Relaxed structures from a DFT study of Si substituting for Al at the coincidence interface of RuAl(110) with Si-terminated 3C-SiC(111)

They can include metastable forms and reference structures, such as a clean host or a free molecule. Learned potentials proposed many of the starting structures, and made any amorphous part.

A periodic cell (Al77C80Ru78Si81), relaxed in r2SCAN with the first 66 atoms held:
316
Lattice="-8.9482 8.4365 0 -5.9655 -12.6547 0 -0.5415 -0.1772 22.9711" pbc="T T T"
Si -8.289 -10.577 20.204
Si -5.266 -9.76 20.234
Si -10.53 -8.459 20.198
Si -4.512 -6.818 20.2
Si -12.781 -6.377 20.186
Si -9.772 -5.571 20.23
Si -6.78 -4.674 20.187
Si -14.988 -4.277 20.176
Si -3.815 -3.89 20.176
Si -11.979 -3.455 20.225
Si -9.026 -2.583 20.207
Si -6.049 -1.75 20.206
Si -3.044 -0.958 20.249
Si -11.249 -0.465 20.199
Si -8.294 0.38 20.213
Si -5.274 1.254 20.211
Si -10.504 2.497 20.154
Si -7.533 3.328 20.23
Si -9.776 5.386 20.202
Si -7.515 -7.658 20.253
C -7.003 -9.369 20.807
C -9.242 -7.257 20.842
C -3.278 -5.556 20.793
C -11.516 -5.171 20.834
C -8.513 -4.281 20.769
C -5.529 -3.414 20.829
C -2.553 -2.675 20.818
C -10.742 -2.168 20.755
C -12.961 -0.067 20.777
C -10.011 0.809 20.804
C -7.011 1.589 20.839
C -9.258 3.713 20.79
C -6.299 4.602 20.774
C -8.579 6.693 20.828
C -6.235 -6.356 20.936
C -13.73 -3.068 20.883
C -7.768 -1.312 20.882
C -4.812 -0.457 20.858
C -1.851 0.372 20.894
C -4.04 2.533 20.858
Ru -6.372 -0.106 22.499
Ru -6.388 -4.475 22.636
Ru -15.377 -4.432 22.608
Ru -3.488 -0.151 22.619
Ru -9.481 -8.559 22.699
Ru -6.478 -8.618 22.744
Ru -3.326 -4.41 22.695
Ru -9.369 -4.341 22.678
Ru -9.439 -0.077 22.74
Al -11.008 1.851 22.734
Al -10.937 -6.439 22.801
Ru -12.351 -4.352 22.76
Al -4.968 -2.362 22.795
Al -2.024 -2.256 22.817
Al -10.909 -2.214 22.808
Al -7.884 -2.237 22.832
Al -7.847 1.945 22.787
Ru -6.439 4.141 22.818
Al -7.944 6.161 22.79
Al -7.885 -10.7 22.891
Al -7.975 -6.51 22.857
Al -4.991 -6.472 22.894
Al -13.923 -2.303 22.874
Ru -12.575 -0.149 22.872
Al -4.851 2.02 22.853
Ru -9.382 3.953 22.886
Al -7.369 -4.182 1.831
Al -4.388 -4.202 1.836
Ru -5.88 -2.084 1.838
Ru -8.9 2.182 1.821
Ru -8.885 6.323 1.837
Ru -5.904 -10.544 1.911
Al -10.321 -8.409 1.907
Al -7.414 -8.407 1.865
Ru -11.86 -6.301 1.898
Ru -8.898 -6.268 1.89
Ru -5.917 -6.301 1.932
Al -13.359 -4.2 1.902
Al -10.404 -4.168 1.91
Ru -11.871 -2.057 1.892
Ru -8.868 -2.083 1.861
Ru -2.934 -2.062 1.866
Al -10.332 0.022 1.905
Al -7.375 0.029 1.861
Al -4.42 0.021 1.85
Al -1.398 0.002 1.89
Ru -11.866 2.106 1.905
Ru -5.879 2.128 1.855
Ru -2.895 2.099 1.906
Al -4.476 -8.418 1.987
Al -7.351 4.249 1.989
Al -10.454 4.257 1.956
Al -7.371 -10.538 4.035
Ru -8.864 -8.42 3.99
Ru -5.924 -8.418 4.025
Al -10.373 -6.301 4.011
Al -7.399 -6.294 4.015
Al -4.406 -6.308 4.04
Ru -14.847 -4.209 3.997
Ru -11.877 -4.194 4.001
Ru -8.879 -4.178 3.968
Ru -5.885 -4.182 3.961
Ru -2.946 -4.193 4.007
Al -13.362 -2.081 4.033
Al -10.372 -2.075 4.005
Al -7.383 -2.076 3.993
Al -4.405 -2.078 4.015
Al -1.427 -2.091 4.002
Ru -11.86 0.033 4.021
Ru -8.88 0.036 3.977
Ru -5.894 0.019 3.961
Ru -2.912 0.014 3.991
Al -10.371 2.139 4.016
Al -7.411 2.137 3.98
Al -4.405 2.126 4.005
Ru -8.902 4.24 4.002
Ru -5.881 4.236 3.998
Al -7.406 6.34 3.997
Al -7.389 -4.211 6.03
Al -10.368 -8.416 6.077
Al -7.381 -8.423 6.114
Al -4.414 -8.405 6.119
Ru -11.886 -6.294 6.103
Ru -8.87 -6.3 6.109
Al -13.376 -4.187 6.107
Al -10.364 -4.184 6.058
Al -4.412 -4.192 6.116
Ru -11.864 -2.067 6.137
Ru -8.86 -2.073 6.137
Ru -5.923 -2.094 6.146
Al -10.367 0.034 6.11
Al -4.408 0.008 6.076
Al -1.419 0.013 6.116
Al -7.394 0.051 6.053
Ru -8.897 2.147 6.148
Ru -5.919 2.129 6.088
Ru -2.907 2.107 6.11
Al -10.387 4.245 6.117
Al -7.403 4.241 6.068
Ru -8.889 6.342 6.146
Ru -5.892 -10.524 6.168
Ru -5.901 -6.302 6.152
Ru -2.904 -2.092 6.152
Ru -11.862 2.15 6.158
Al -10.354 -6.305 8.149
Ru -8.866 -4.154 8.136
Si -7.408 -2.082 8.128
Al -4.443 2.12 8.107
Al -7.398 -10.541 8.246
Ru -8.879 -8.428 8.167
Ru -14.856 -4.223 8.247
Ru -11.842 -4.194 8.165
Ru -5.961 -4.193 8.19
Al -4.36 -2.128 8.245
Al -10.426 -2.043 8.226
Ru -8.849 0.01 8.202
Ru -5.899 -0.035 8.153
Ru -2.935 -0.019 8.243
Ru -11.875 0.101 8.246
Al -7.373 2.128 8.238
Ru -8.868 4.264 8.235
Ru -5.931 4.26 8.154
Ru -5.897 -8.379 8.26
Al -7.417 -6.318 8.271
Al -4.433 -6.283 8.298
Ru -2.908 -4.196 8.275
Al -13.324 -2.066 8.28
Al -1.419 -2.091 8.338
Al -10.348 2.146 8.321
Al -7.401 6.377 8.285
Al -10.409 -8.41 10.102
Al -7.442 -8.503 10.197
Al -7.524 -4.225 10.205
Al -4.527 -4.201 10.158
Al -13.246 -4.117 10.185
Al -10.313 -4.088 10.184
Ru -8.834 -2.056 10.232
Ru -6.007 -2.109 10.213
Al -10.388 0.082 10.23
Al -7.283 0.064 10.216
Al -10.258 4.215 10.226
Al -7.352 4.268 10.204
Al -4.422 -8.434 10.285
Ru -11.812 -6.296 10.348
Al -4.453 -0.132 10.272
Al -1.488 0.05 10.258
Ru -5.728 2.09 10.321
Ru -3.009 2.102 10.341
Ru -5.879 -10.542 10.368
Ru -9.047 -6.294 10.363
Ru -11.802 -2.051 10.455
Ru -8.77 2.082 10.532
Ru -11.967 2.223 10.645
Ru -6.08 -6.295 10.82
Ru -2.906 -2.294 10.842
Ru -8.824 6.537 10.776
Si -10.402 2.405 12.53
Si -8.296 -10.54 12.6
Si -5.363 -9.772 12.586
Si -4.506 -6.831 12.608
Si -12.736 -6.388 12.554
Si -9.748 -5.512 12.572
Si -15.008 -4.197 12.621
Si -3.851 -3.785 12.648
Si -11.998 -3.3 12.615
Si -9.034 -2.531 12.597
Si -6.071 -1.663 12.559
Si -11.32 -0.584 12.635
Si -5.357 1.324 12.62
Si -7.615 3.245 12.613
Si -10.568 -8.499 12.668
Si -7.59 -7.583 12.653
Si -6.782 -4.633 12.683
Si -3.122 -0.778 12.7
Si -8.335 0.481 12.659
Si -9.809 5.432 12.666
C -3.279 -5.511 13.133
C -6.283 -6.356 13.203
C -11.51 -5.065 13.192
C -2.587 -2.522 13.211
C -6.349 4.571 13.249
C -8.524 6.717 13.171
C -7.071 -9.279 13.286
C -9.316 -7.211 13.287
C -8.523 -4.237 13.274
C -5.553 -3.372 13.287
C -13.752 -2.992 13.306
C -7.791 -1.251 13.262
C -4.845 -0.392 13.282
C -13.042 -0.077 13.275
C -1.822 0.42 13.287
C -10.08 0.741 13.307
C -4.064 2.507 13.34
C -9.32 3.758 13.297
C -10.727 -2.173 13.395
C -7.062 1.65 13.385
Si -3.299 -5.542 15.105
Si -11.518 -5.094 15.12
Si -6.319 4.589 15.149
Si -8.54 6.703 15.132
Si -7.061 -9.3 15.172
Si -9.294 -7.21 15.179
Si -6.287 -6.372 15.155
Si -8.534 -4.246 15.161
Si -5.559 -3.394 15.165
Si -13.761 -2.99 15.175
Si -2.598 -2.55 15.16
Si -10.758 -2.158 15.223
Si -7.795 -1.28 15.159
Si -4.829 -0.421 15.17
Si -13.023 -0.06 15.16
Si -1.829 0.406 15.176
Si -10.044 0.775 15.176
Si -7.052 1.656 15.219
Si -4.062 2.505 15.207
Si -9.303 3.751 15.166
C -5.037 -5.108 15.735
C -11.043 4.183 15.748
C -6.548 -10.997 15.797
C -8.778 -8.888 15.829
C -5.799 -8.056 15.793
C -11.036 -6.788 15.768
C -8.023 -5.95 15.773
C -13.264 -4.696 15.76
C -10.267 -3.862 15.814
C -7.284 -2.984 15.79
C -4.313 -2.128 15.782
C -12.51 -1.74 15.81
C -1.329 -1.31 15.759
C -9.516 -0.891 15.827
C -6.546 -0.036 15.83
C -3.558 0.805 15.819
C -11.78 1.217 15.768
C -8.804 2.062 15.8
C -5.801 2.92 15.82
C -8.052 5.016 15.771
Si -6.545 -10.999 17.685
Si -8.777 -8.887 17.711
Si -5.791 -8.066 17.698
Si -11.03 -6.793 17.671
Si -8.025 -5.958 17.685
Si -5.042 -5.117 17.651
Si -13.259 -4.692 17.665
Si -10.269 -3.855 17.702
Si -7.286 -2.991 17.679
Si -4.31 -2.149 17.683
Si -12.503 -1.738 17.694
Si -1.329 -1.321 17.679
Si -9.519 -0.887 17.694
Si -6.544 -0.034 17.707
Si -3.559 0.804 17.704
Si -11.768 1.21 17.665
Si -8.784 2.057 17.683
Si -5.796 2.923 17.694
Si -11.033 4.169 17.658
Si -8.044 5.005 17.675
C -8.276 -10.594 18.323
C -5.284 -9.768 18.32
C -10.515 -8.471 18.302
C -7.51 -7.632 18.339
C -4.549 -6.797 18.3
C -12.774 -6.379 18.291
C -9.767 -5.552 18.318
C -6.77 -4.695 18.286
C -15.004 -4.266 18.29
C -3.814 -3.847 18.276
C -12.015 -3.443 18.311
C -9.007 -2.583 18.313
C -6.037 -1.731 18.32
C -3.062 -0.898 18.335
C -11.253 -0.472 18.291
C -8.276 0.37 18.323
C -5.285 1.231 18.326
C -10.524 2.475 18.271
C -7.532 3.31 18.311
C -9.779 5.422 18.288

A periodic cell (Al77C80Ru78Si81), relaxed in r2SCAN with the first 66 atoms held:
316
Lattice="-8.9482 8.4365 0 -5.9655 -12.6547 0 -0.5415 -0.1772 22.9711" pbc="T T T"
Si -8.289 -10.577 20.204
Si -5.266 -9.76 20.234
Si -10.53 -8.459 20.198
Si -4.512 -6.818 20.2
Si -12.781 -6.377 20.186
Si -9.772 -5.571 20.23
Si -6.78 -4.674 20.187
Si -14.988 -4.277 20.176
Si -3.815 -3.89 20.176
Si -11.979 -3.455 20.225
Si -9.026 -2.583 20.207
Si -6.049 -1.75 20.206
Si -3.044 -0.958 20.249
Si -11.249 -0.465 20.199
Si -8.294 0.38 20.213
Si -5.274 1.254 20.211
Si -10.504 2.497 20.154
Si -7.533 3.328 20.23
Si -9.776 5.386 20.202
Si -7.515 -7.658 20.253
C -7.003 -9.369 20.807
C -9.242 -7.257 20.842
C -3.278 -5.556 20.793
C -11.516 -5.171 20.834
C -8.513 -4.281 20.769
C -5.529 -3.414 20.829
C -2.553 -2.675 20.818
C -10.742 -2.168 20.755
C -12.961 -0.067 20.777
C -10.011 0.809 20.804
C -7.011 1.589 20.839
C -9.258 3.713 20.79
C -6.299 4.602 20.774
C -8.579 6.693 20.828
C -6.235 -6.356 20.936
C -13.73 -3.068 20.883
C -7.768 -1.312 20.882
C -4.812 -0.457 20.858
C -1.851 0.372 20.894
C -4.04 2.533 20.858
Ru -6.372 -0.106 22.499
Ru -6.388 -4.475 22.636
Ru -15.377 -4.432 22.608
Ru -3.488 -0.151 22.619
Ru -9.481 -8.559 22.699
Ru -6.478 -8.618 22.744
Ru -3.326 -4.41 22.695
Ru -9.369 -4.341 22.678
Ru -9.439 -0.077 22.74
Al -11.008 1.851 22.734
Al -10.937 -6.439 22.801
Ru -12.351 -4.352 22.76
Al -4.968 -2.362 22.795
Al -2.024 -2.256 22.817
Al -10.909 -2.214 22.808
Al -7.884 -2.237 22.832
Al -7.847 1.945 22.787
Ru -6.439 4.141 22.818
Al -7.944 6.161 22.79
Al -7.885 -10.7 22.891
Al -7.975 -6.51 22.857
Al -4.991 -6.472 22.894
Al -13.923 -2.303 22.874
Ru -12.575 -0.149 22.872
Al -4.851 2.02 22.853
Ru -9.382 3.953 22.886
Al -7.365 -4.182 1.831
Al -4.385 -4.202 1.838
Ru -5.875 -2.084 1.835
Ru -8.896 2.182 1.823
Ru -8.88 6.323 1.837
Ru -5.899 -10.545 1.911
Al -10.317 -8.41 1.907
Al -7.41 -8.408 1.865
Ru -11.855 -6.301 1.899
Ru -8.893 -6.269 1.89
Ru -5.913 -6.302 1.931
Al -13.355 -4.201 1.9
Al -10.397 -4.168 1.912
Ru -11.868 -2.057 1.889
Ru -8.865 -2.084 1.858
Ru -2.928 -2.062 1.864
Al -10.326 0.022 1.907
Al -7.37 0.029 1.86
Al -4.416 0.021 1.852
Al -1.392 0.002 1.889
Ru -11.861 2.106 1.905
Ru -5.874 2.129 1.855
Ru -2.891 2.098 1.906
Al -4.471 -8.418 1.987
Al -7.346 4.249 1.99
Al -10.448 4.256 1.955
Al -7.361 -10.539 4.034
Ru -8.856 -8.423 3.99
Ru -5.913 -8.421 4.025
Al -10.364 -6.302 4.011
Al -7.391 -6.299 4.016
Al -4.394 -6.31 4.036
Ru -14.835 -4.209 3.998
Ru -11.87 -4.196 3.999
Ru -8.863 -4.184 3.971
Ru -5.88 -4.188 3.962
Ru -2.934 -4.195 4.006
Al -13.348 -2.082 4.038
Al -10.372 -2.077 3.992
Al -7.374 -2.077 3.98
Al -4.385 -2.08 3.999
Al -1.418 -2.091 4.004
Ru -11.85 0.033 4.021
Ru -8.867 0.038 3.978
Ru -5.887 0.022 3.961
Ru -2.9 0.015 3.989
Al -10.358 2.138 4.017
Al -7.403 2.138 3.981
Al -4.397 2.126 4.005
Ru -8.891 4.241 4.004
Ru -5.872 4.237 4
Al -7.396 6.339 3.999
Al -10.356 -8.417 6.08
Al -7.37 -8.422 6.113
Al -4.396 -8.408 6.121
Ru -11.872 -6.297 6.109
Ru -8.86 -6.3 6.105
Ru -5.883 -6.306 6.14
Al -13.36 -4.187 6.109
Al -10.357 -4.193 6.055
Al -7.371 -4.191 6.063
Al -4.393 -4.199 6.114
Ru -11.845 -2.07 6.149
Ru -8.886 -2.079 6.086
Ru -5.868 -2.098 6.091
Al -10.356 0.039 6.11
Al -7.378 0.024 6.077
Al -4.387 0.013 6.071
Al -1.406 0.013 6.116
Ru -5.909 2.128 6.085
Ru -2.891 2.11 6.109
Al -10.367 4.242 6.118
Al -7.386 4.24 6.075
Ru -8.873 6.342 6.149
Ru -5.878 -10.526 6.168
Ru -2.886 -2.093 6.158
Ru -11.845 2.149 6.156
Ru -8.876 2.147 6.151
Al -7.377 -2.07 8.093
Al -4.423 2.13 8.099
Al -7.384 -10.545 8.245
Ru -8.863 -8.425 8.173
Al -10.338 -6.304 8.164
Al -7.391 -6.34 8.239
Ru -5.931 -4.251 8.234
Ru -14.838 -4.223 8.247
Ru -11.821 -4.186 8.168
Ru -8.856 -4.195 8.161
Al -4.391 -2.135 8.239
Ru -8.854 0.043 8.211
Ru -5.85 0.001 8.159
Ru -2.916 -0.029 8.244
Al -7.35 2.135 8.249
Ru -8.847 4.267 8.241
Ru -5.908 4.266 8.166
Ru -5.881 -8.388 8.252
Al -4.402 -6.298 8.291
Ru -2.884 -4.188 8.269
Al -13.303 -2.067 8.283
Al -1.4 -2.091 8.344
Al -10.352 -2.049 8.25
Ru -11.852 0.087 8.251
Al -10.338 2.148 8.325
Al -7.376 6.381 8.294
Al -10.372 -8.378 10.123
Si -7.48 -4.22 10.112
Al -7.424 -8.497 10.203
Al -4.462 -4.206 10.16
Al -13.232 -4.113 10.184
Al -10.306 -4.094 10.199
Al -7.263 0.046 10.195
Al -10.348 0.057 10.239
Al -10.243 4.209 10.229
Al -7.331 4.268 10.214
Al -4.409 -8.436 10.281
Ru -8.753 -2.131 10.307
Ru -5.999 -2.148 10.257
Al -4.439 -0.147 10.278
Al -1.471 0.052 10.258
Ru -5.691 2.101 10.331
Ru -2.998 2.098 10.329
Ru -5.866 -10.535 10.364
Ru -11.786 -6.29 10.368
Ru -8.96 -6.244 10.364
Ru -11.783 -2.053 10.456
Ru -8.751 2.081 10.537
Ru -11.942 2.2 10.636
Ru -6.047 -6.235 10.745
Ru -8.802 6.544 10.786
Ru -2.883 -2.295 10.853
Si -10.409 2.406 12.531
Si -8.312 -10.535 12.599
Si -5.378 -9.763 12.584
Si -7.621 -7.573 12.638
Si -4.528 -6.814 12.593
Si -12.749 -6.393 12.561
Si -9.76 -5.526 12.572
Si -6.81 -4.619 12.639
Si -15.016 -4.196 12.625
Si -3.865 -3.777 12.65
Si -12.008 -3.296 12.614
Si -9.065 -2.538 12.638
Si -6.084 -1.651 12.574
Si -11.332 -0.578 12.633
Si -5.364 1.326 12.627
Si -7.628 3.244 12.618
Si -10.589 -8.506 12.679
Si -3.13 -0.775 12.704
Si -8.343 0.489 12.654
Si -9.821 5.433 12.666
C -3.295 -5.505 13.129
C -6.31 -6.342 13.185
C -11.523 -5.066 13.187
C -2.598 -2.519 13.216
C -8.536 6.717 13.176
C -7.086 -9.27 13.28
C -9.34 -7.217 13.3
C -8.538 -4.242 13.274
C -5.575 -3.369 13.274
C -13.762 -2.985 13.302
C -7.809 -1.246 13.265
C -4.853 -0.389 13.288
C -13.057 -0.065 13.266
C -1.832 0.424 13.287
C -10.089 0.743 13.309
C -9.332 3.759 13.301
C -6.366 4.569 13.259
C -10.749 -2.167 13.408
C -7.069 1.65 13.389
C -4.074 2.505 13.351
Si -6.3 -6.366 15.144
Si -3.308 -5.539 15.102
Si -11.528 -5.095 15.12
Si -8.548 6.704 15.135
Si -7.071 -9.295 15.168
Si -9.306 -7.212 15.184
Si -8.544 -4.249 15.161
Si -5.573 -3.394 15.158
Si -13.77 -2.986 15.173
Si -2.605 -2.549 15.161
Si -10.772 -2.155 15.232
Si -7.807 -1.277 15.165
Si -4.836 -0.42 15.175
Si -13.034 -0.054 15.155
Si -1.837 0.408 15.177
Si -10.053 0.777 15.178
Si -7.06 1.656 15.222
Si -4.07 2.505 15.213
Si -9.312 3.752 15.169
Si -6.33 4.589 15.156
C -5.047 -5.106 15.729
C -11.052 4.184 15.75
C -6.556 -10.993 15.795
C -8.786 -8.888 15.833
C -5.809 -8.05 15.788
C -11.047 -6.787 15.772
C -8.033 -5.95 15.775
C -13.272 -4.693 15.759
C -10.277 -3.861 15.814
C -7.295 -2.983 15.788
C -4.323 -2.13 15.779
C -12.522 -1.735 15.811
C -1.336 -1.307 15.761
C -9.526 -0.889 15.831
C -6.554 -0.036 15.833
C -3.565 0.804 15.823
C -11.788 1.22 15.766
C -8.812 2.063 15.802
C -5.809 2.92 15.825
C -8.061 5.017 15.775
Si -5.048 -5.116 17.648
Si -6.55 -10.997 17.684
Si -8.782 -8.886 17.713
Si -5.796 -8.063 17.695
Si -11.036 -6.792 17.673
Si -8.029 -5.957 17.684
Si -13.264 -4.69 17.664
Si -10.274 -3.855 17.702
Si -7.291 -2.992 17.679
Si -4.316 -2.15 17.681
Si -12.51 -1.735 17.695
Si -1.334 -1.32 17.68
Si -9.525 -0.886 17.697
Si -6.548 -0.034 17.709
Si -3.563 0.803 17.706
Si -11.774 1.211 17.664
Si -8.789 2.058 17.684
Si -5.801 2.923 17.697
Si -11.039 4.17 17.659
Si -8.049 5.006 17.677
C -8.28 -10.593 18.324
C -5.29 -9.765 18.32
C -10.519 -8.471 18.304
C -7.514 -7.631 18.34
C -4.553 -6.796 18.299
C -12.779 -6.377 18.292
C -9.771 -5.551 18.319
C -6.774 -4.695 18.285
C -15.008 -4.264 18.289
C -3.819 -3.847 18.275
C -12.019 -3.441 18.311
C -9.012 -2.582 18.313
C -6.041 -1.731 18.32
C -3.067 -0.899 18.335
C -11.259 -0.47 18.291
C -8.28 0.371 18.324
C -5.289 1.231 18.327
C -10.528 2.476 18.271
C -7.537 3.311 18.313
C -9.784 5.423 18.289
